Relaxed point defects in Mg2SnGeN4 (Pmn21)

Each is one defect in a periodic cell, named by the atoms that it adds and removes. Nearby atoms may have rearranged, and its site needn't be the most stable one. Unless it was free, the lattice is the bulk crystal's, which may come from another functional.

One interstitial Cu atom (CuGe20Mg40N80Sn20, charge +1), relaxed in r2SCAN:
161
Lattice="-13.0637 0 0 -6.5318 -5.8556 10.6576 -6.5318 11.7113 5.3288" pbc="T T T"
Ge -9.791 1.935 2.639
Ge -3.268 1.934 2.638
Sn -13.061 2.004 2.648
Mg -14.699 -0.983 2.667
Mg -11.424 -0.984 2.667
Mg -8.173 -0.979 2.676
Mg -4.886 -0.98 2.676
Sn -6.529 2.013 2.652
Mg -14.751 4.849 2.75
Mg -11.373 4.85 2.75
Mg -8.158 4.882 2.671
Mg -4.903 4.881 2.669
N -14.793 1.013 3.236
N -11.328 1.012 3.236
N -8.26 1.012 3.24
N -4.798 1.011 3.24
N -9.767 3.715 3.245
N -3.293 3.715 3.244
N -8.261 6.871 3.245
N -4.799 6.87 3.244
N -14.804 6.879 3.264
N -11.32 6.88 3.265
N -13.062 3.905 3.425
N -6.53 3.914 3.425
Sn -16.322 -2.037 5.307
Ge -13.062 -1.962 5.3
Sn -9.801 -2.037 5.306
Ge -6.53 -1.964 5.287
Mg -14.685 0.954 5.325
Mg -11.438 0.954 5.326
Mg -8.16 0.953 5.327
Mg -4.9 0.953 5.327
Sn -16.339 3.824 5.319
Sn -9.785 3.824 5.319
Ge -13.062 3.887 5.304
Ge -6.53 3.899 5.293
Mg -17.971 6.816 5.337
Mg -8.154 6.816 5.336
Sn -16.328 9.676 5.318
Sn -9.797 9.676 5.318
Ge -6.531 9.748 5.302
Ge -13.063 9.78 5.332
Mg -14.696 6.819 5.358
Mg -11.429 6.819 5.359
N -14.595 -1.034 5.906
N -11.528 -1.034 5.905
N -8.064 -1.04 5.892
N -4.996 -1.04 5.892
N -13.062 2.105 5.9
N -6.53 2.111 5.881
N -18.065 4.822 5.912
N -14.597 4.819 5.894
N -11.528 4.819 5.894
N -8.059 4.823 5.912
N -13.062 7.979 5.891
N -6.53 7.965 5.903
N -18.059 10.672 5.907
N -14.605 10.688 5.919
N -11.521 10.687 5.919
N -8.066 10.672 5.907
N -16.321 1.924 6.076
N -9.803 1.924 6.076
N -16.335 7.78 6.095
N -9.79 7.78 6.095
Sn -6.53 -3.876 7.941
Ge -16.312 1.948 7.939
Ge -9.812 1.948 7.939
Sn -6.53 2.016 7.947
Ge -16.33 -3.913 7.962
Ge -9.794 -3.913 7.962
Sn -13.062 -3.837 7.978
Mg -17.953 -0.991 7.97
Mg -14.7 -0.977 7.991
Mg -11.424 -0.977 7.991
Mg -8.171 -0.991 7.97
Sn -13.062 2.013 7.975
Mg -17.958 4.879 8.001
Mg -14.7 4.878 7.988
Mg -11.424 4.878 7.988
Mg -8.165 4.879 8
Ge -16.332 7.795 7.965
Ge -9.79 7.796 7.966
Sn -19.593 7.869 7.979
Sn -13.061 7.868 7.976
N -17.855 1.01 8.509
N -8.269 1.01 8.509
N -16.331 -2.125 8.572
N -9.792 -2.125 8.571
N -14.796 1.015 8.571
N -11.328 1.015 8.571
N -16.328 3.726 8.56
N -9.795 3.726 8.56
N -17.862 6.867 8.576
N -14.794 6.867 8.559
N -11.327 6.867 8.559
N -8.259 6.867 8.576
N -16.33 9.579 8.563
N -9.792 9.579 8.563
N -6.53 -1.969 8.719
N -13.062 9.766 8.746
N -13.062 -1.937 8.758
N -19.594 3.896 8.764
N -13.062 3.913 8.752
N -19.593 9.767 8.758
Mg -17.825 1.03 10.533
Mg -8.3 1.031 10.534
Ge -19.593 -2.063 10.564
Sn -16.301 -2.039 10.641
Ge -13.064 -1.958 10.628
Sn -9.824 -2.04 10.64
Sn -16.315 3.843 10.638
Sn -9.81 3.843 10.638
Ge -19.594 3.885 10.632
Ge -13.063 3.903 10.626
Mg -14.692 6.819 10.646
Mg -11.431 6.819 10.646
Mg -17.956 -4.917 10.654
Mg -14.688 -4.892 10.666
Mg -11.436 -4.893 10.666
Mg -8.167 -4.916 10.654
Mg -14.665 0.969 10.661
Mg -11.46 0.968 10.66
Mg -21.215 6.815 10.665
Mg -17.971 6.814 10.665
N -19.593 -3.792 11.225
N -13.061 -3.739 11.231
N -18.073 -1.052 11.224
N -8.052 -1.052 11.224
N -14.592 -1.021 11.238
N -11.534 -1.023 11.237
N -13.062 2.124 11.233
N -21.123 4.81 11.24
N -18.066 4.81 11.24
N -14.591 4.835 11.234
N -11.534 4.835 11.234
N -19.593 7.966 11.233
N -13.061 7.959 11.205
N -19.594 2.078 11.254
N -16.333 -3.926 11.422
N -9.791 -3.927 11.421
N -16.291 1.947 11.425
N -9.835 1.947 11.425
N -22.86 7.777 11.42
N -16.328 7.777 11.421
Cu -19.594 0.121 11.819
Ge -22.87 1.95 13.299
Ge -16.318 1.95 13.3
Sn -13.062 2.018 13.309
Mg -21.246 4.897 13.331
Mg -17.944 4.897 13.331
Mg -14.702 4.874 13.327
Mg -11.424 4.874 13.326
Sn -19.594 2.078 13.412
N -22.857 3.73 13.896
N -16.332 3.73 13.896
N -24.391 6.867 13.896
N -21.328 6.882 13.905
N -17.859 6.882 13.905
N -14.795 6.867 13.896
N -13.063 3.914 14.087
N -19.595 3.972 14.111

One interstitial Cu atom (CuGe20Mg40N80Sn20, charge +2, atomic moments summing to 0.8 μB), relaxed in r2SCAN:
161
Lattice="-13.0637 0 0 -6.5318 -5.8556 10.6576 -6.5318 11.7113 5.3288" pbc="T T T"
Ge -9.794 1.933 2.629
Ge -3.259 1.942 2.624
Sn -13.056 2 2.638
Sn -6.531 2.013 2.644
Mg -14.704 -0.976 2.653
Mg -11.425 -0.974 2.666
Mg -8.176 -0.973 2.673
Mg -4.893 -0.971 2.656
Mg -14.704 4.841 2.667
Mg -11.419 4.834 2.66
Mg -8.155 4.838 2.665
Mg -4.887 4.871 2.664
N -14.792 1.01 3.223
N -11.325 1.011 3.24
N -8.26 1.014 3.236
N -4.795 1.013 3.214
N -9.788 3.717 3.235
N -3.266 3.721 3.229
N -4.798 6.869 3.237
N -14.859 6.823 3.286
N -11.316 6.821 3.28
N -8.191 6.826 3.277
N -13.059 3.899 3.42
N -6.518 3.907 3.421
Sn -16.328 -2.02 5.296
Sn -9.797 -2.009 5.315
Ge -13.063 -1.942 5.295
Ge -6.527 -1.949 5.288
Mg -14.682 0.959 5.308
Mg -11.429 0.962 5.328
Mg -8.153 0.962 5.317
Mg -4.899 0.959 5.301
Sn -16.328 3.82 5.297
Sn -9.792 3.808 5.308
Ge -13.055 3.882 5.289
Ge -6.527 3.897 5.286
Mg -17.97 6.819 5.329
Sn -16.345 9.68 5.326
Sn -9.814 9.673 5.319
Ge -6.537 9.749 5.299
Ge -13.083 9.763 5.325
Mg -14.72 6.798 5.384
Mg -11.432 6.784 5.383
Mg -8.134 6.8 5.372
N -14.6 -1.024 5.897
N -11.531 -1.023 5.908
N -8.056 -1.023 5.9
N -4.994 -1.023 5.886
N -13.06 2.103 5.897
N -6.521 2.112 5.881
N -18.057 4.827 5.888
N -14.589 4.81 5.887
N -11.525 4.799 5.913
N -8.062 4.811 5.901
N -13.068 7.964 5.881
N -6.526 7.97 5.905
N -18.076 10.686 5.9
N -14.611 10.685 5.907
N -11.534 10.7 5.868
N -8.085 10.676 5.872
N -16.325 1.92 6.066
N -9.785 1.917 6.1
N -16.344 7.785 6.105
N -9.793 7.776 6.077
Ge -16.321 1.93 7.924
Sn -6.524 2.019 7.94
Mg -14.666 4.892 7.945
Ge -16.331 -3.906 7.954
Ge -9.785 -3.865 7.965
Sn -13.084 -3.788 7.977
Sn -6.529 -3.833 7.969
Mg -17.953 -0.986 7.969
Mg -14.707 -0.962 7.984
Mg -11.418 -0.959 7.997
Mg -8.154 -0.956 7.992
Ge -9.785 1.946 7.967
Sn -13.049 2.014 7.966
Mg -17.958 4.903 7.955
Mg -11.417 4.87 7.993
Mg -8.182 4.888 7.971
Ge -16.333 7.804 7.976
Ge -9.792 7.802 7.959
Sn -19.589 7.88 7.982
Sn -13.059 7.874 7.977
N -17.858 1.024 8.545
N -16.319 3.743 8.488
N -9.799 9.586 8.543
N -16.324 -2.122 8.555
N -9.779 -2.088 8.564
N -14.796 1.034 8.573
N -11.317 1.029 8.583
N -8.237 1.04 8.596
N -9.787 3.732 8.567
N -17.862 6.868 8.59
N -14.792 6.866 8.56
N -11.326 6.866 8.552
N -8.26 6.873 8.558
N -16.331 9.585 8.568
N -19.591 3.927 8.724
N -13.062 9.771 8.74
N -13.067 -1.9 8.759
N -6.525 -1.936 8.75
N -13.063 3.912 8.756
N -19.598 9.777 8.751
Sn -16.181 3.901 10.504
Mg -17.969 -4.891 10.65
Mg -8.161 -4.885 10.648
Ge -19.591 -1.97 10.621
Sn -16.316 -2.049 10.629
Sn -9.789 -2.008 10.639
Ge -13.059 -1.941 10.63
Mg -17.947 0.863 10.584
Mg -14.674 0.939 10.644
Sn -9.809 3.828 10.632
Ge -13.023 3.902 10.62
Ge -19.667 3.986 10.559
Mg -14.69 -4.886 10.656
Mg -11.437 -4.84 10.692
Mg -11.418 0.963 10.663
Mg -8.119 0.958 10.672
Mg -11.432 6.827 10.652
Mg -21.23 6.852 10.651
Mg -17.966 6.861 10.677
Mg -14.677 6.857 10.654
N -19.595 -3.749 11.22
N -13.075 -3.724 11.229
N -18.05 -1.056 11.233
N -14.602 -1.025 11.239
N -11.524 -1.017 11.237
N -8.044 -1.02 11.24
N -13.071 2.118 11.23
N -11.515 4.831 11.243
N -21.157 4.853 11.231
N -14.543 4.858 11.239
N -19.599 7.983 11.229
N -13.053 7.979 11.22
N -19.503 2.182 11.306
N -18.06 4.836 11.254
N -16.33 -3.938 11.416
N -9.783 -3.906 11.412
N -16.337 1.933 11.439
N -9.753 1.934 11.427
N -22.865 7.795 11.41
N -16.322 7.799 11.422
Cu -17.874 3.04 12.122
Ge -22.88 1.952 13.299
Sn -13.035 2.023 13.303
Mg -21.251 4.891 13.328
Mg -14.713 4.891 13.322
Mg -11.43 4.887 13.337
Ge -16.247 1.831 13.389
Sn -19.672 1.94 13.493
Mg -17.996 5.047 13.503
N -16.384 3.685 13.828
N -22.862 3.726 13.903
N -24.394 6.876 13.888
N -21.324 6.88 13.891
N -14.803 6.88 13.886
N -17.868 6.978 13.936
N -19.608 3.906 14.095
N -13.086 3.913 14.08

One interstitial P atom (Ge8Mg16N32PSn8, charge -3), loosely relaxed in r2SCAN:
65
Lattice="6.5318 5.8556 -5.3288 6.5318 -5.8556 -5.3288 -6.5318 5.8556 -5.3288" pbc="T T T"
Mg 4.888 4.854 -13.329
Ge 3.289 7.77 -13.314
N 3.253 3.731 -12.742
N 4.828 6.83 -12.733
N 6.491 3.85 -12.613
Mg 1.693 0.947 -10.697
Sn 3.236 3.818 -10.673
Ge 6.457 3.831 -10.736
Mg 4.933 6.762 -10.667
Mg 1.672 6.953 -10.688
Mg 4.915 0.949 -10.594
Mg 8.114 0.989 -10.602
Mg 11.385 0.977 -10.648
N 0.059 1.891 -10.052
N 4.967 4.779 -10.109
N 0.041 8.146 -10.135
N 6.49 2.08 -10.031
N 3.275 1.926 -9.864
N 1.895 5.089 -9.883
P 0.122 5.202 -9.876
N 3.341 7.793 -9.881
N 9.739 1.886 -9.833
Sn 0.018 7.804 -8.08
Mg 1.604 -0.984 -7.959
Mg 4.918 -1.002 -7.978
Mg 8.153 -1 -7.962
Ge 3.285 1.939 -7.99
Sn 0.045 1.984 -7.992
Sn 6.558 2.064 -7.962
Mg -1.621 4.923 -7.958
Mg 4.913 4.862 -8.041
Ge 3.283 7.803 -8.017
Mg 1.664 4.9 -7.857
N 3.226 -2.111 -7.514
N 6.567 -2.093 -7.375
N 1.786 0.997 -7.366
N 4.832 1.02 -7.41
N 8.261 1 -7.402
N 3.312 3.728 -7.387
N 4.807 6.831 -7.428
N -3.21 3.655 -7.312
N 6.624 4.009 -7.272
N -1.703 6.94 -7.303
N 1.766 6.915 -7.335
N 0.025 3.848 -7.145
Ge 5.899 -2.397 -5.598
Sn 3.298 -2.033 -5.364
Ge 6.573 4.038 -5.387
Mg 1.859 0.827 -5.261
Mg 4.913 1.021 -5.298
Sn -3.242 3.836 -5.274
Ge 0.026 3.821 -5.3
Sn 3.284 3.934 -5.328
N 1.397 -1.14 -4.851
N 0.084 1.994 -4.806
N 5.016 4.903 -4.755
N -1.492 4.807 -4.724
N -4.946 4.881 -4.724
N 1.512 4.854 -4.737
N 3.306 2.111 -4.553
N 3.91 -0.444 -4.311
Mg 1.88 -0.985 -2.846
Sn 0.054 1.874 -2.761
Ge 3.32 1.935 -2.708
N 1.802 0.967 -2.118

One interstitial P atom (Ge8Mg16N32PSn8, charge -1), loosely relaxed in r2SCAN:
65
Lattice="6.5318 5.8556 -5.3288 6.5318 -5.8556 -5.3288 -6.5318 5.8556 -5.3288" pbc="T T T"
Mg 4.801 4.891 -13.244
N 3.142 3.633 -12.912
N 4.826 6.941 -12.818
N 6.461 3.939 -12.506
Sn 2.888 3.499 -10.868
Mg 4.98 7.134 -10.785
Mg 1.492 0.871 -10.685
Mg 4.893 1.032 -10.663
Mg 8.144 1.012 -10.685
Mg 11.386 0.937 -10.583
Ge 6.656 3.99 -10.636
Mg 1.78 6.771 -10.632
Ge -0.023 9.696 -10.632
N -0.053 2.098 -10.124
N 6.503 2.192 -10.068
N 1.341 4.756 -10.146
N 0.026 7.912 -10.06
N 3.148 1.726 -9.88
N 9.764 1.931 -9.885
P 3.961 5.257 -9.899
N 3.308 8.007 -9.903
N 5.697 5.311 -9.779
Mg 4.862 -0.97 -8.057
Sn 0.03 2.086 -8.058
Mg 1.779 4.892 -8.094
Mg 1.582 -0.961 -7.963
Mg 8.1 -0.952 -8.018
Ge 3.241 1.907 -7.997
Sn 6.527 2.015 -7.989
Ge 9.783 1.988 -8.019
Mg -1.628 4.895 -8.009
Ge 3.266 7.848 -8.049
Sn -0.021 7.885 -7.992
Mg 4.914 4.905 -7.755
N 3.234 -2.083 -7.445
N 1.684 1.016 -7.402
N 4.803 0.992 -7.435
N 8.271 1.028 -7.408
N -3.273 3.779 -7.423
N -1.756 6.877 -7.416
N 1.729 6.907 -7.445
N 6.466 -1.952 -7.287
N 3.276 3.646 -7.32
N 0.053 3.989 -7.278
N 4.767 6.956 -7.321
N 6.556 3.878 -7.159
Sn 3.312 -2.06 -5.39
Ge 6.4 -1.976 -5.418
Mg 4.927 0.929 -5.353
Sn -3.297 3.991 -5.356
Ge 0.026 4.012 -5.403
Mg 1.567 0.933 -5.332
Sn 3.215 3.77 -5.276
N 1.706 -1.04 -4.775
N 4.949 -1.036 -4.754
N 0.076 2.263 -4.784
N -1.509 4.925 -4.801
N 1.544 4.908 -4.764
N -5.082 4.827 -4.7
N 4.961 4.778 -4.721
N 3.259 1.831 -4.618
Ge 3.221 1.844 -2.775
Mg 1.59 -0.992 -2.719
Sn -0.051 2 -2.734
N 1.673 0.982 -2.108

One interstitial P atom (Ge8Mg16N32PSn8, charge +1), loosely relaxed in r2SCAN:
65
Lattice="6.5318 5.8556 -5.3288 6.5318 -5.8556 -5.3288 -6.5318 5.8556 -5.3288" pbc="T T T"
Mg 4.838 4.88 -13.37
N 3.196 3.702 -12.863
N 4.808 6.855 -12.762
N 6.433 3.977 -12.469
Sn 2.847 3.572 -10.849
Mg 1.507 0.842 -10.705
Mg 4.881 0.964 -10.704
Mg 8.133 0.993 -10.656
Mg 4.962 6.91 -10.671
Ge 6.583 3.94 -10.588
Mg 1.639 6.777 -10.632
Ge 0.087 9.64 -10.606
Mg 11.379 1.046 -10.532
N -0.022 2.11 -10.092
N 6.481 2.142 -10.073
N 1.297 4.792 -10.135
N 3.16 1.734 -9.98
N -0.009 7.904 -9.997
N 3.285 7.804 -9.908
N 9.73 1.938 -9.845
N 5.484 5.109 -9.562
P 3.876 4.89 -9.202
Mg 8.121 -0.959 -8.059
Ge 3.279 1.866 -8.132
Mg 1.564 4.969 -8.061
Mg 4.856 -0.978 -8.024
Sn 0.004 2.044 -8.025
Sn 6.543 1.985 -8.004
Ge 9.779 1.955 -7.981
Mg -1.65 4.872 -8.017
Ge 3.251 7.792 -8.033
Mg 1.598 -0.948 -7.919
Sn -0.033 7.907 -7.931
N 3.427 3.776 -7.7
N 3.221 -2.121 -7.464
N -1.772 6.87 -7.455
N 4.797 1.013 -7.437
N 8.266 0.984 -7.402
N 1.739 1.078 -7.404
N -3.231 3.73 -7.382
N 1.701 6.914 -7.393
N 6.499 -1.926 -7.277
N 0.018 3.94 -7.259
Mg 5.256 5.069 -7.29
N 4.798 7.036 -7.26
N 6.735 3.801 -7.122
Sn 3.24 -2.07 -5.4
Ge 6.363 -1.969 -5.408
Sn 3.246 3.832 -5.425
Ge -0.006 3.932 -5.396
Mg 4.905 0.936 -5.342
Mg 1.625 0.967 -5.334
Sn -3.26 3.857 -5.315
N 5.014 4.822 -4.929
N 1.613 -1.02 -4.784
N 4.886 -1.042 -4.773
N 0.035 2.169 -4.789
N 1.556 4.845 -4.833
N -1.514 4.858 -4.77
N 3.275 1.948 -4.658
N -5.011 4.792 -4.658
Ge 3.239 1.91 -2.78
Mg 1.693 -1.001 -2.713
Sn -0.03 2.043 -2.727
N 1.696 1.007 -2.143

One interstitial P atom (Ge8Mg16N32PSn8, charge +3), loosely relaxed in r2SCAN:
65
Lattice="6.5318 5.8556 -5.3288 6.5318 -5.8556 -5.3288 -6.5318 5.8556 -5.3288" pbc="T T T"
Mg 4.964 4.929 -13.389
Ge 3.32 7.802 -13.332
N 3.283 3.771 -12.837
N 4.856 6.873 -12.706
N 6.516 3.921 -12.544
Mg 1.623 0.719 -10.969
Sn 3.458 3.915 -10.838
Mg 8.174 1.015 -10.657
Mg 11.492 0.982 -10.658
Ge 6.567 3.887 -10.685
Mg 4.881 0.961 -10.635
Mg 1.626 6.849 -10.61
Mg 4.891 6.813 -10.584
N 0.177 2.189 -10.511
N 6.482 2.108 -10.077
N -0.001 7.942 -10.056
N 1.503 4.455 -10.031
N 5.047 4.831 -10.021
N 9.854 1.918 -9.875
N 3.266 7.753 -9.875
N 2.879 2.083 -9.82
P 1.337 2.793 -9.497
Mg 8.207 -0.901 -8.06
Mg 1.639 -0.992 -7.978
Mg 4.78 -0.923 -8.045
Sn 6.587 2.019 -8.004
Mg -1.652 4.896 -7.993
Ge 3.27 7.803 -8.01
Sn -0.009 7.878 -7.983
Mg 4.907 4.877 -7.928
Ge 3.281 1.941 -7.804
Mg 1.626 4.914 -7.801
N 6.503 -1.831 -7.471
N 4.84 1.037 -7.452
N 3.26 -2.139 -7.408
N 8.314 1.016 -7.358
Sn 0.113 2.037 -7.401
N -3.245 3.72 -7.422
N 3.259 3.744 -7.376
N -1.763 6.901 -7.371
N 1.733 6.892 -7.416
N 4.826 6.897 -7.427
N 1.849 0.91 -7.192
N 6.546 3.898 -7.213
N -0.055 4.041 -7.105
Ge 6.337 -1.841 -5.675
Sn 3.228 -2.055 -5.355
Mg 4.91 1.003 -5.351
Sn -3.269 3.778 -5.355
Sn 3.281 3.895 -5.3
Ge 6.539 3.865 -5.349
Ge -0.037 4.047 -5.258
Mg 1.702 0.915 -5.111
N 4.969 -1.006 -4.8
N 0.011 2.173 -4.85
N 1.551 4.905 -4.756
N 5.043 4.859 -4.78
N 1.536 -1.086 -4.718
N -4.987 4.785 -4.746
N -1.631 4.877 -4.729
N 3.325 1.99 -4.589
Mg 1.647 -1.052 -2.69
Sn -0.01 2.033 -2.743
Ge 3.298 1.958 -2.749
N 1.741 0.996 -2.304

One interstitial P atom (Ge8Mg16N32PSn8, charge +5), loosely relaxed in r2SCAN:
65
Lattice="6.5318 5.8556 -5.3288 6.5318 -5.8556 -5.3288 -6.5318 5.8556 -5.3288" pbc="T T T"
Mg 4.976 4.905 -13.326
Ge 3.281 7.808 -13.324
N 3.312 3.704 -12.832
N 4.714 6.805 -12.583
N 6.526 3.923 -12.516
Mg 1.589 0.876 -10.754
Mg 5.103 0.851 -10.786
Sn 3.38 3.929 -10.822
Ge 6.532 3.895 -10.662
Ge 0.046 9.779 -10.67
Mg 11.47 1.028 -10.631
Mg 8.171 1.099 -10.58
Mg 1.567 6.829 -10.628
N 0.062 2.374 -10.498
Mg 4.767 6.75 -10.464
N 1.373 4.663 -10.362
N 6.465 2.124 -10.064
N -0.019 7.999 -10.083
N 4.992 4.786 -9.983
N 9.854 1.946 -9.855
N 3.191 7.773 -9.86
N 2.535 2.396 -9.585
P 1.056 3.239 -9.506
Mg -1.528 4.816 -8.229
Mg 8.306 -0.88 -8.056
Mg 4.636 -0.849 -8.096
N 0.324 3.652 -8.101
Mg 1.614 -0.995 -7.989
Sn 6.521 2.07 -8.001
Ge -3.187 7.741 -8.035
Ge 3.228 7.807 -8.006
Sn 0.02 7.906 -8.021
Mg 4.885 4.846 -7.898
N 6.503 -1.93 -7.802
Ge 3.178 2.037 -7.788
N 4.744 1.094 -7.532
N -1.673 6.794 -7.461
N 3.241 -2.14 -7.423
N 8.25 1.041 -7.404
N -3.112 3.726 -7.439
N 4.786 6.866 -7.422
N 1.714 6.925 -7.344
N 1.775 0.927 -7.227
Sn -0.028 1.859 -7.151
N 3.295 3.776 -7.215
N 6.574 3.942 -7.2
Mg 1.656 4.939 -7.218
Ge 6.245 -1.756 -5.959
Sn 3.174 -2.047 -5.379
Mg 4.896 1.066 -5.413
Sn -3.284 3.769 -5.387
Sn 3.409 3.856 -5.18
Mg 1.756 0.864 -5.145
N 4.908 -0.936 -5.034
N -0.004 2.11 -4.888
N 1.543 4.884 -4.904
N -1.599 4.835 -4.804
N 1.505 -1.082 -4.67
N -4.941 4.838 -4.747
N 5.101 4.923 -4.706
Ge -0.024 3.963 -4.61
N 3.304 1.952 -4.538
Sn 0.024 1.813 -2.656
Mg 1.717 -1.056 -2.631
N 1.803 0.963 -2.138

One interstitial P atom (Ge8Mg16N32PSn8, charge -2, atomic moments summing to 0.6 μB), loosely relaxed in r2SCAN:
65
Lattice="6.5318 5.8556 -5.3288 6.5318 -5.8556 -5.3288 -6.5318 5.8556 -5.3288" pbc="T T T"
Mg 5.008 4.922 -13.421
N 3.336 3.753 -13.128
N 4.863 6.902 -12.773
N 6.548 3.878 -12.566
Sn 3.299 4.726 -11.129
Mg 1.559 0.893 -10.709
Mg 4.887 0.961 -10.658
Mg 11.35 0.955 -10.702
Ge 6.518 3.892 -10.687
Mg 1.588 6.883 -10.685
Mg 4.953 6.889 -10.656
Mg 8.117 0.934 -10.646
N -0.121 2.087 -10.161
N 6.492 2.095 -10.105
N -0.012 8.051 -10.072
N 5.159 4.918 -10.042
N 9.741 1.874 -9.888
N 3.267 7.827 -9.908
P 2.351 3.062 -9.764
N 0.871 5.23 -9.827
N 3.271 1.637 -9.646
Sn 0.086 2.052 -8.063
Mg 1.637 -0.991 -7.997
Mg 4.892 -0.993 -7.967
Mg 8.137 -0.944 -8.034
Ge 9.816 1.935 -8.017
Sn 6.512 2.041 -8.027
Mg 1.633 4.809 -7.958
Mg 4.861 4.838 -7.995
Mg -1.603 4.851 -8.03
Sn 0.032 7.824 -8.02
Ge 3.259 7.791 -8.045
Ge 3.302 1.826 -7.749
N 3.254 -2.142 -7.452
N 8.233 1.061 -7.456
N -3.253 3.725 -7.404
N -1.716 6.843 -7.408
N 1.768 6.861 -7.378
N 4.782 6.859 -7.441
N 1.694 0.945 -7.293
N 4.895 0.951 -7.303
N 6.536 -1.929 -7.207
N 3.329 3.649 -7.218
N -0.028 3.884 -7.167
N 6.543 3.935 -7.243
Sn 3.161 -2.103 -5.377
Ge 6.526 3.929 -5.378
Ge 6.395 -1.886 -5.322
Sn -3.256 3.863 -5.337
Ge 0 3.885 -5.321
Mg 1.595 0.903 -5.244
Mg 5.015 0.864 -5.237
Sn 3.296 3.789 -5.146
N 4.777 -1.115 -4.755
N -5.005 4.829 -4.752
N 1.514 4.828 -4.757
N 5.039 4.888 -4.795
N 1.519 -1.088 -4.73
N 0.025 2.127 -4.68
N -1.523 4.834 -4.719
N 3.296 1.808 -4.594
Mg 1.656 -1 -2.678
Ge 3.298 1.913 -2.726
Sn -0.001 2.017 -2.618
N 1.752 0.998 -2.094

One interstitial P atom (Ge8Mg16N32PSn8, atomic moments summing to 0.6 μB), loosely relaxed in r2SCAN:
65
Lattice="6.5318 5.8556 -5.3288 6.5318 -5.8556 -5.3288 -6.5318 5.8556 -5.3288" pbc="T T T"
Mg 4.827 4.888 -13.32
N 3.165 3.665 -12.928
N 4.81 6.909 -12.799
N 6.46 3.948 -12.519
Sn 2.87 3.524 -10.905
Mg 4.988 7.135 -10.775
Mg 1.51 0.873 -10.679
Mg 4.885 1.014 -10.666
Mg 8.146 1.006 -10.688
Ge 6.668 3.957 -10.658
Mg 11.39 0.977 -10.581
Mg 1.689 6.796 -10.635
Ge 0 9.698 -10.64
N -0.041 2.11 -10.114
N 6.503 2.179 -10.079
N 1.358 4.776 -10.136
N 0.002 7.927 -10.054
N 3.16 1.771 -9.901
N 9.758 1.935 -9.882
N 3.29 7.931 -9.92
P 3.994 5.203 -9.765
N 5.646 5.242 -9.752
Mg 1.72 4.896 -8.059
Mg 1.597 -0.959 -7.965
Mg 4.863 -0.966 -8.047
Mg 8.099 -0.942 -8.043
Ge 3.242 1.921 -8.019
Sn 6.526 2.014 -8.002
Ge 9.775 1.978 -8.017
Sn 0.018 2.069 -8.05
Mg -1.638 4.892 -8.011
Ge 3.263 7.834 -8.048
Sn -0.026 7.883 -7.986
Mg 4.946 4.933 -7.578
N 3.237 -2.096 -7.457
N 1.694 1.023 -7.415
N 4.796 1.007 -7.448
N 8.262 1.021 -7.407
N 3.274 3.673 -7.356
N -3.266 3.763 -7.422
N -1.759 6.877 -7.419
N 1.725 6.905 -7.444
N 6.482 -1.936 -7.275
N 0.029 3.968 -7.271
N 4.779 6.978 -7.317
N 6.592 3.872 -7.168
Sn 3.307 -2.059 -5.396
Ge 6.404 -1.962 -5.405
Mg 4.915 0.939 -5.363
Sn -3.293 3.947 -5.357
Ge 0.012 3.993 -5.4
Mg 1.599 0.947 -5.345
Sn 3.206 3.78 -5.297
N 1.686 -1.032 -4.788
N 4.944 -1.026 -4.76
N 0.078 2.239 -4.775
N 4.968 4.8 -4.796
N -1.524 4.898 -4.791
N 1.533 4.899 -4.782
N -5.059 4.817 -4.7
N 3.265 1.856 -4.621
Ge 3.231 1.858 -2.777
Mg 1.618 -0.987 -2.718
Sn -0.033 2.019 -2.717
N 1.688 0.994 -2.106

One interstitial P atom (Ge8Mg16N32PSn8, charge +2, atomic moments summing to 0.7 μB), loosely relaxed in r2SCAN:
65
Lattice="6.5318 5.8556 -5.3288 6.5318 -5.8556 -5.3288 -6.5318 5.8556 -5.3288" pbc="T T T"
Mg 4.915 4.856 -13.325
Ge 3.293 7.807 -13.181
N 3.294 3.706 -12.763
N 6.558 3.898 -12.569
N 4.696 6.752 -12.528
Mg 11.452 0.722 -10.993
Mg 1.602 0.947 -10.679
Mg 4.913 0.987 -10.671
Mg 8.25 1.015 -10.652
Sn 3.347 3.774 -10.709
Ge 6.513 3.862 -10.702
Mg 1.65 6.845 -10.714
Mg 4.865 6.754 -10.452
N 1.651 4.841 -10.15
N 6.589 2.077 -10.111
N 5.008 4.748 -10.069
N 0.002 7.907 -10.083
N 3.231 1.893 -9.895
N 10.23 2.156 -9.861
N 3.23 7.815 -9.94
P -1.266 2.773 -9.539
Mg 1.594 -0.96 -8.072
Mg 4.876 -0.925 -8.066
Mg 8.31 -0.92 -8.067
Ge 3.251 7.799 -8.092
Ge 3.234 1.928 -8.021
Sn 6.505 2.012 -8.04
Mg 4.915 4.787 -8.043
Mg 1.682 4.877 -8.014
Sn 0.032 7.855 -8.005
Mg -1.571 4.901 -7.797
N 4.813 6.827 -7.658
N 3.265 -2.123 -7.551
N 6.597 -1.831 -7.47
N 8.261 1.045 -7.49
Sn -0.096 2.018 -7.457
N 1.694 0.997 -7.4
N 4.787 1.01 -7.4
N -3.219 3.745 -7.379
N 3.274 3.703 -7.437
N -1.712 6.88 -7.43
N 1.78 6.872 -7.396
N 6.54 3.881 -7.223
N 0.1 4.012 -7.103
Ge 6.811 -1.86 -5.671
Sn 3.183 -1.638 -5.545
Sn 3.288 3.782 -5.372
Ge 6.541 3.839 -5.365
Mg 1.665 0.928 -5.266
Mg 4.886 0.948 -5.316
Sn -3.248 3.867 -5.301
Ge 0.076 4.027 -5.264
N 6.406 -3.706 -5.248
N 0.026 2.164 -4.834
N -5.022 4.826 -4.796
N 5.013 4.785 -4.766
N -1.518 4.885 -4.768
N 1.661 4.903 -4.752
N 1.41 -1.042 -4.667
N 5.255 -1.423 -4.598
N 3.28 1.913 -4.563
Ge 3.286 1.937 -2.702
Sn 0.034 2.023 -2.733
Mg 1.648 -0.995 -2.612
N 1.74 1.027 -2.11
